Relaxed structures: amorphous In70Ga13Sn12W5 oxide

A learned potential made each cell by melting and quenching, and DFT then relaxed it at 0 K.

A cell of the glass, with its volume free (Ga5In27O62Sn4W2), relaxed in r2SCAN+rVV10:
100
Lattice="10.9344 0 0 0 10.9344 0 0 0 10.9344" pbc="T T T"
O 4.437 2.392 0.546
O 4.734 7.94 0.487
O 9.508 3.2 0.62
O 2.93 5.358 0.562
In 0.279 1.872 0.819
O 5.755 5.361 1.026
O 5.438 10.704 1.05
W 7.145 6.551 1.156
O 0.518 10.553 1.164
O 8.38 10.276 1.369
In 3.51 0.706 1.692
O 6.94 2.157 1.726
O 8.55 5.613 1.736
O 0.58 5.003 2.036
O 1.895 1.951 2.244
In 5.201 3.441 2.266
W 2.262 5.551 2.266
O 6.863 7.867 2.304
O 2.724 7.309 2.413
Sn 10.021 10.005 2.475
O 10.701 8.122 2.643
In 4.631 8.321 2.567
In 6.869 0.124 2.723
O 10.171 1.579 2.734
In 8.545 2.96 2.711
O 3.135 9.867 2.911
O 3.426 4.48 3.076
In 10.054 6.205 3.296
O 4.813 1.489 3.391
O 6.655 3.959 3.735
In 1.531 8.627 3.8
O 5.687 9.705 3.853
O 8.511 9.703 3.934
Sn 0.896 1.655 3.974
O 0.401 10.493 3.998
O 9.425 4.192 4.123
O 1.14 6.426 4.131
O 5.181 6.958 4.149
O 7.76 1.372 4.268
O 8.415 6.766 4.469
In 7 8.216 4.632
In 3.992 10.699 4.694
O 1.22 3.507 5.014
In 6.016 2.307 5.105
O 2.424 1.114 5.197
In 7.728 5.018 5.289
In 9.048 0.003 5.478
O 4.524 3.873 5.536
Ga 4.661 5.778 5.456
O 2.553 9.196 5.667
O 10.566 1.467 5.754
In 10.208 3.43 5.992
In 1.196 5.685 6.046
O 5.041 0.704 6.227
O 9.891 5.383 6.382
O 3.169 6.294 6.404
In 2.921 2.967 6.468
O 7.235 3.225 6.641
O 6.238 5.846 6.551
O 6.381 8.635 6.563
In 1.413 10.752 6.637
O 10.446 9.947 6.692
O 7.672 0.159 7.035
O 0.616 7.138 7.542
O 1.338 4.139 7.578
In 2.742 7.981 7.632
Sn 5.856 10.317 7.551
O 2.231 1.405 7.813
O 8.943 7.832 7.924
In 5.922 4.366 8.126
Ga 9.781 6.192 8.052
Ga 10.6 8.76 8.085
In 7.921 1.815 8.154
O 9.61 3.039 8.235
In 6.902 7.364 8.236
O 4.229 9.273 8.235
O 4.055 3.475 8.328
O 1.46 9.563 8.486
In 0.565 2.328 8.611
O 8.072 5.416 8.623
O 5.253 0.728 9.123
O 5.474 6.131 9.195
O 6.627 9.277 9.253
O 2.738 6.803 9.406
In 1.662 5.07 9.531
In 3.472 1.91 9.591
O 7.047 3.224 9.623
O 10.516 5.383 9.618
O 8.082 0.748 9.902
O 0.009 0.88 9.893
Sn 8.912 4.143 9.938
O 10.346 9.064 9.932
O 1.642 3.075 10.272
In 4.646 9.713 10.252
In 8.424 9.683 10.288
Ga 0.939 10.231 10.265
Ga 4.224 6.437 10.482
O 7.748 7.359 10.641
O 2.834 10.927 10.652
In 6.373 1.493 10.807

A cell of the glass, with its volume free (Ga5In27O64Sn5W2), relaxed in r2SCAN+rVV10:
103
Lattice="10.9975 0 0 0 10.9975 0 0 0 10.9975" pbc="T T T"
O 9.088 2.861 0.019
O 0.333 10.959 0.215
O 1.73 4.755 0.315
In 4.85 0.529 0.516
O 6.496 7.206 0.548
O 8.026 0.344 0.688
O 9 5.915 0.843
In 2.057 10.048 1.012
O 6.463 4.034 1.32
O 2.55 8.026 1.423
O 9.404 9.07 1.382
In 4.87 8.209 1.481
O 3.39 3.183 1.576
In 7.972 2.472 1.664
O 0.313 2.789 1.862
In 7.216 5.865 1.936
In 10.341 7.194 1.869
O 4.137 10.186 1.958
O 5.895 1.464 2.165
W 8.439 10.269 2.214
Ga 5.119 3.182 2.259
Sn 1.695 4.181 2.412
O 6.723 9.666 2.418
O 1.522 0.138 2.678
O 0.181 5.463 2.701
O 9.163 0.919 2.837
O 5.611 6.965 3.117
O 2.85 5.637 3.228
O 8.315 3.586 3.449
O 8.551 6.635 3.353
In 0.141 1.516 3.512
O 0.112 8.174 3.578
In 5.394 10.876 3.674
O 1.837 2.894 4.01
O 5.254 3.607 4.017
O 8.706 9.619 3.986
In 9.677 5.006 4.109
O 2.925 8.875 4.299
Ga 2.186 10.538 4.274
In 1.679 7.038 4.376
In 4.565 5.529 4.476
In 7.247 7.819 4.511
O 3.697 0.545 4.723
O 6.438 1.175 5.104
O 0.422 10.818 5.069
Sn 10.261 9.071 5.208
O 5.986 9.411 5.191
O 10.52 2.625 5.295
In 7.708 2.931 5.313
O 0.387 5.357 5.274
In 4.494 2.282 5.617
O 6.173 6.387 5.639
O 3.324 6.7 5.806
Sn 1.381 3.456 5.898
O 8.888 7.69 5.925
In 4.225 8.57 5.893
O 3.366 4.006 5.976
O 8.559 4.826 6.146
O 0.812 8.126 6.166
O 6.095 3.53 6.633
O 9.253 10.229 6.709
In 7.152 0.113 6.77
In 10.482 1.019 6.806
O 8.474 1.858 6.935
O 1.516 1.644 6.963
In 10.393 5.565 7.119
Sn 6.834 5.384 7.254
O 4.487 1.215 7.526
O 1.236 4.565 7.575
In 3.146 5.498 7.566
O 3.41 9.457 7.558
In 8.491 8.429 7.87
Ga 1.062 8.205 7.981
O 5.082 6.179 8.073
O 6.642 9.57 8.075
In 2.617 0.417 8.23
O 10.362 7.333 8.32
O 0.88 9.986 8.463
In 5.538 2.626 8.602
O 7.707 6.651 8.673
O 3.696 3.816 8.837
O 9.786 4.48 8.796
O 2.164 6.966 8.806
O 10.26 1.269 8.996
In 8.599 2.789 8.976
O 7.088 1.204 9.058
O 6.829 4.211 9.089
In 4.719 9.267 9.13
O 8.961 9.596 9.594
Ga 10.549 10.498 9.632
In 5.813 6.093 10.004
In 9.665 6.147 9.99
Ga 7.485 10.638 9.98
O 1.896 2.406 10.197
O 3.266 10.746 10.199
O 4.174 7.787 10.417
O 4.724 2.403 10.63
W 3.213 3.593 10.589
O 5.922 9.989 10.673
Sn 2.334 6.774 10.843
O 4 5.33 10.907
In 10.992 2.08 10.966
O 0.339 7.233 10.973

A cell of the glass, with its volume free (Ga5In27O64Sn5W2), relaxed in r2SCAN+rVV10:
103
Lattice="11.0523 0 0 0 11.0523 0 0 0 11.0523" pbc="T T T"
O 9.58 4.037 0.062
O 9.645 7.057 0.353
O 7.315 8.37 0.354
In 5.556 9.347 0.485
Ga 1.082 0.024 0.703
O 0.529 1.873 0.778
O 7.22 5.138 0.834
O 10.426 10.324 0.944
O 1.886 9.262 0.991
O 3.651 6.492 1.126
In 6.467 1.633 1.186
O 8.62 1.687 1.243
O 1.149 6.6 1.198
In 5.233 4.956 1.301
In 10.896 8.357 1.509
O 4.811 2.757 1.779
In 8.008 6.959 1.807
O 1.928 4.063 1.916
In 8.89 3.631 2.073
O 2.096 0.364 2.294
O 4.653 9.548 2.301
W 2.432 5.668 2.446
In 8.937 10.796 2.359
O 6.895 0.041 2.541
O 9.149 8.569 2.815
Sn 2.648 9.51 2.912
In 1.151 2.101 2.982
O 6.297 6.553 3.034
O 4.053 4.938 3.14
O 8.94 5.484 3.129
O 6.965 3.341 3.192
O 10.625 3.368 3.301
O 0.794 8.844 3.394
O 3.23 7.518 3.509
O 10.139 0.742 3.713
Ga 5.553 10.59 3.731
Sn 4.864 2.957 3.787
O 1.284 5.855 3.89
O 2.888 2.601 4.401
In 7.196 5.078 4.363
In 5.252 7.713 4.392
O 3.688 9.996 4.534
O 5.137 1.128 4.617
In 10.444 4.904 4.645
In 10.297 8.396 4.689
O 6.455 9.358 4.812
O 1.21 0.621 5.014
O 9.306 10.114 5.335
In 2.382 7.152 5.411
O 5.65 3.784 5.502
W 10.546 0.539 5.564
O 9.747 6.656 5.556
In 3.281 0.541 5.681
O 3.417 5.397 5.761
O 6.487 6.406 5.944
O 8.531 4.392 5.971
O 9.969 2.119 6.144
In 2.466 3.58 6.244
O 4.21 7.89 6.204
O 0.871 8.221 6.198
O 0.618 4.43 6.302
In 7.588 9.752 6.516
In 7.43 2.793 6.796
O 7.425 0.761 7.04
Sn 5.045 5.306 6.952
In 8.358 6.296 7.103
O 2.434 1.673 7.179
O 10.928 10.842 7.226
O 8.83 8.353 7.563
O 3.223 10.069 7.555
In 10.503 3.637 7.771
In 0.178 7.488 7.94
O 3.533 4.12 8.01
O 6.258 4.088 8.053
Sn 4.518 8.582 8.061
O 6.337 9.419 8.229
O 4.878 1.12 8.38
O 10.318 5.708 8.545
O 4.562 6.585 8.482
O 8.695 3.098 8.6
Sn 2.932 0.553 8.785
In 6.813 0.423 9.025
O 7.632 6.35 9.038
Ga 10.661 10.492 9.016
O 1.954 6.928 9.122
O 0.241 2.337 9.183
Ga 3.137 5.406 9.332
In 4.834 2.939 9.389
O 8.999 0.115 9.549
O 10.632 8.704 9.518
In 8.527 8.117 9.729
O 1.297 10.889 9.833
In 7.612 4.486 9.894
O 4.123 8.944 10.049
O 1.622 4.57 10.204
O 3.086 1.915 10.253
O 6.725 2.577 10.33
In 9.559 1.979 10.405
O 4.473 4.668 10.448
Ga 1.489 2.784 10.521
In 10.92 5.581 10.656
O 6.01 0.122 10.873
In 2.606 7.784 10.873

A cell of the glass, with its volume free (Ga5In27O62Sn4W2), relaxed in r2SCAN+rVV10:
100
Lattice="10.9835 0 0 0 10.9835 0 0 0 10.9835" pbc="T T T"
O 10.825 8.484 0.144
In 5.046 3.209 0.191
In 3.148 5.687 0.201
In 1.827 8.949 0.279
O 9.271 1.199 0.545
Sn 5.366 9.354 0.665
O 7.196 5.535 0.865
O 6.186 0.198 1.005
In 2.338 1.753 0.991
O 9.996 4.069 1.189
O 3.323 3.853 1.299
O 6.98 8.363 1.323
In 9.085 8.893 1.293
O 2.52 7.28 1.352
O 1.819 10.661 1.478
In 7.932 3.76 1.675
O 5.872 3.255 2.244
Ga 6.699 6.746 2.191
O 0.769 2.298 2.321
O 4.913 6.19 2.313
O 9.255 7.064 2.347
In 9.999 1.239 2.514
O 4.404 9.217 2.488
O 3.858 1.184 2.56
O 9.846 10.175 2.72
In 6.061 1.182 2.929
O 8.198 2.156 3.035
Sn 3.44 7.362 3.127
Ga 2.97 10.553 3.061
In 4.409 4.288 3.415
O 8.293 4.881 3.563
O 6.858 10.323 3.696
O 2.787 5.586 3.815
O 7.14 7.287 3.892
O 2.149 8.739 3.85
In 1.765 2.241 4.111
W 9.139 6.586 4.104
O 1.614 0.249 4.194
In 0.255 9.625 4.21
O 10.777 6.032 4.495
Ga 5.493 9.454 4.544
O 9.543 8.359 4.71
O 4.529 7.854 4.844
O 6.227 1.801 4.93
O 3.468 3.052 4.878
In 7.43 3.493 4.896
O 4.112 10.594 5.046
In 8.319 10.014 5.15
O 9.956 0.357 5.205
O 0.576 3.48 5.206
O 5.683 4.764 5.339
In 1.56 5.307 5.448
In 6.217 6.795 5.75
O 8.302 6.229 5.868
In 4.503 1.595 6.016
In 2.88 8.921 6.023
O 6.622 9.041 6.127
O 0.928 9.551 6.26
O 8.656 3.12 6.513
O 2.322 6.902 6.516
Ga 10.466 3.269 6.656
Sn 10.758 10.92 7.038
O 9.031 9.848 7.302
O 10.904 4.89 7.43
O 3.08 1.129 7.492
O 0.248 1.855 7.615
O 5.559 2.673 7.667
O 2.733 4.424 7.745
In 4.853 4.619 7.651
O 5.22 6.666 7.653
In 9.139 6.093 7.757
O 3.987 9.323 7.778
O 10.74 7.416 8.076
In 7.131 9.402 8.152
In 1.434 6.249 8.297
In 7.572 2.912 8.374
O 7.356 4.965 8.386
In 2.197 2.645 8.636
O 8.464 1.091 8.809
O 7.974 7.624 8.78
Ga 4.235 7.812 8.77
In 4.053 0.095 9.011
O 0.241 10.525 8.999
In 9.924 8.809 9.27
O 6.093 10.755 9.296
O 9.662 3.379 9.395
O 2.71 7.254 9.636
In 10.393 1.302 9.772
In 6.764 6.24 9.935
O 4.824 4.975 9.987
O 3.662 1.866 10.21
O 9.54 5.902 10.155
O 5.471 7.909 10.171
O 1.244 5.131 10.255
O 0.995 2.504 10.377
O 8.402 9.776 10.441
W 10.512 4.492 10.532
Sn 7.545 0.646 10.567
O 6.993 2.666 10.645
O 3.675 9.821 10.639

A cell of the glass, with its volume free (Ga5In27O64Sn5W2), relaxed in r2SCAN+rVV10:
103
Lattice="10.9954 0 0 0 10.9954 0 0 0 10.9954" pbc="T T T"
O 9.379 1.879 0.024
O 2.166 6.069 0.028
In 9.175 8.596 0.11
O 1.313 3.233 0.189
Ga 8.47 3.745 0.165
In 1.827 9.742 0.549
O 3.997 3.122 0.554
O 3.567 8.377 0.697
O 6.892 2.826 0.806
O 7.233 5.323 0.797
In 5.499 9.272 0.759
In 0.205 5.183 0.885
Sn 2.557 1.84 1.084
Sn 5.488 4.304 1.318
O 7.35 8.217 1.303
O 9.911 6.978 1.527
In 10.123 0.824 1.624
O 6.779 0.042 1.801
O 1.137 0.409 1.811
O 9.462 4.191 1.785
O 9.536 9.846 1.866
In 2.687 6.861 1.963
O 3.835 0.526 2.055
O 1.538 8.644 2.306
In 8.061 6.37 2.364
O 4.794 6.144 2.513
O 1.235 5.517 2.639
O 5.129 8.96 2.843
O 2.127 2.469 3.04
O 5.096 3.376 3.027
In 10.681 8.326 3.008
In 7.606 9.475 3.001
In 5.607 1.268 3.07
O 9.521 1.427 3.485
In 8.849 3.416 3.564
In 2.493 0.488 3.713
O 6.879 7.411 3.934
W 5.003 7.478 3.896
In 1.409 4.079 4.049
O 7.646 5.051 4.008
O 3.084 7.244 4.025
O 8.992 8.508 4.219
O 7.174 2.265 4.327
O 6.909 10.608 4.652
O 4.276 1.057 4.77
O 10.458 3.954 4.782
In 5.8 3.946 4.87
O 0.303 7.785 4.975
Sn 8.472 0.767 5.11
Ga 2.046 8.266 5.166
O 2.074 10.114 5.168
O 5.257 6.031 5.333
O 4.773 8.633 5.378
O 10.163 10.657 5.506
O 2.399 4.422 5.832
In 7.395 6.257 5.838
O 1.209 2.011 5.918
In 5.196 10.724 6.038
Sn 9.794 8.697 6.091
Ga 10.573 2.962 6.319
O 9.075 1.914 6.616
O 4.834 3.304 6.589
O 7.172 4.16 6.647
O 9.164 6.842 6.694
In 1.005 0.071 6.769
Sn 2.992 2.653 6.786
O 2.457 7.48 6.756
O 6.384 1.294 7.005
In 4.488 7.376 7.132
O 8.294 9.755 7.165
O 3.088 0.71 7.413
In 1.708 5.58 7.445
O 0.156 9.3 7.533
O 6.462 6.997 7.65
O 10.73 4.136 7.708
O 5.107 9.588 7.77
W 6.553 2.904 7.904
In 9.074 0.368 8.343
O 0.012 1.064 8.447
O 2.196 3.514 8.459
In 9.454 5.718 8.53
O 3.555 6.068 8.626
In 6.99 8.903 8.612
O 0.405 6.603 8.671
Ga 0.883 8.348 8.92
O 7.718 1.878 9.021
O 5.223 3.136 9.038
In 3.82 10.687 9.103
O 7.653 4.42 9.168
O 2.652 8.819 9.303
In 0.168 2.842 9.483
O 8.402 7.324 9.585
In 6.592 6.128 9.818
In 3.263 4.342 10.031
O 5.51 7.969 9.972
O 8.191 10.21 9.951
Ga 3.609 7.293 10.117
O 10.023 4.547 10.268
O 5.442 10.832 10.368
O 2.477 0.496 10.506
O 0.145 9.024 10.485
O 4.825 5.52 10.823
In 7.147 0.947 10.878

A cell of the glass, with its volume free (Ga5In27O62Sn4W2), relaxed in r2SCAN+rVV10:
100
Lattice="10.8774 0 0 0 10.8774 0 0 0 10.8774" pbc="T T T"
O 6.754 7.813 0.013
O 1.415 10.176 0.068
O 9.63 2.512 0.267
In 3.206 2.176 0.438
O 3.496 8.178 0.356
O 9.284 10.419 0.369
O 6.603 4.879 0.513
In 5.203 9.315 0.635
O 1.278 1.628 1.066
O 0.993 4.493 1.187
In 7.623 6.529 1.35
In 10.012 8.735 1.322
O 3.944 0.279 1.366
O 6.597 0.045 1.75
O 4.124 5.692 1.892
Sn 10.783 2.892 1.953
In 1.927 10.594 2.04
O 4.189 2.836 2.147
O 9.6 6.607 2.063
In 5.807 4.224 2.277
O 8.155 8.704 2.411
Ga 5.263 1.246 2.52
O 9.235 4.146 2.729
O 5.427 8.802 2.66
In 2.565 4.59 2.766
O 0.237 9.596 2.791
O 6.583 2.522 3.16
O 6.622 6.01 3.19
O 10.099 1.523 3.269
W 7.037 9.711 3.376
O 1.255 3.23 3.465
In 4.748 6.986 3.544
O 3.056 8.281 3.601
W 9.883 5.695 3.704
O 0.75 6.01 3.74
O 2.488 0.27 3.963
O 5.304 0.14 4.115
O 8.148 0.083 4.069
In 8.428 2.423 4.095
Ga 3.784 9.841 4.269
O 3.313 5.588 4.472
In 10.256 10.299 4.523
O 9.144 7.028 4.674
O 3.835 2.913 4.926
O 6.835 8.722 4.855
In 1.774 2.04 5.037
In 1.999 7.203 5.101
O 9.573 4.486 5.156
O 0.768 8.825 5.545
O 6.814 4.682 5.715
In 7.325 6.746 5.767
O 5.208 6.801 5.785
O 0.338 0.615 5.899
In 4.832 1.377 5.885
In 4.605 4.621 5.944
O 8.121 1.975 6.101
O 3.774 9.435 6.059
O 9.153 9.593 6.307
O 0.623 3.154 6.567
O 0.64 6.216 6.663
O 2.869 1.145 6.791
In 1.864 10.153 6.914
Ga 7.345 3.487 7.04
O 2.862 7.172 7.041
In 10.313 8.02 7.02
Sn 10.258 4.721 7.098
O 5.56 2.865 7.198
O 5.639 0.084 7.273
In 9.913 1.536 7.304
O 8.874 6.444 7.417
Sn 4.62 8.037 7.372
In 7.525 10.191 7.378
O 3.271 4.37 7.627
O 6.716 8.221 7.591
Ga 2.079 5.774 7.976
In 2.08 2.694 8.114
O 9.032 3.435 8.059
O 0.749 9.039 8.342
O 6.845 4.628 8.629
O 8.649 0.483 8.698
O 0.664 1.307 8.683
O 3.478 9.447 8.652
Ga 4.581 0.088 8.803
O 0.641 4.626 8.78
O 4.995 6.688 8.901
In 7.178 6.688 9.105
In 5.181 3.443 9.188
O 3.736 1.657 9.336
O 2.169 6.522 9.681
Sn 1.932 8.554 9.94
O 5.929 10.354 9.89
In 8.175 3.799 10.218
O 6.655 2.337 10.316
In 10.759 0.705 10.431
O 3.671 4.073 10.432
O 8.927 5.777 10.354
In 0.179 5.684 10.585
In 7.581 0.537 10.655
In 4.048 6.163 10.703
O 0.256 7.724 10.856
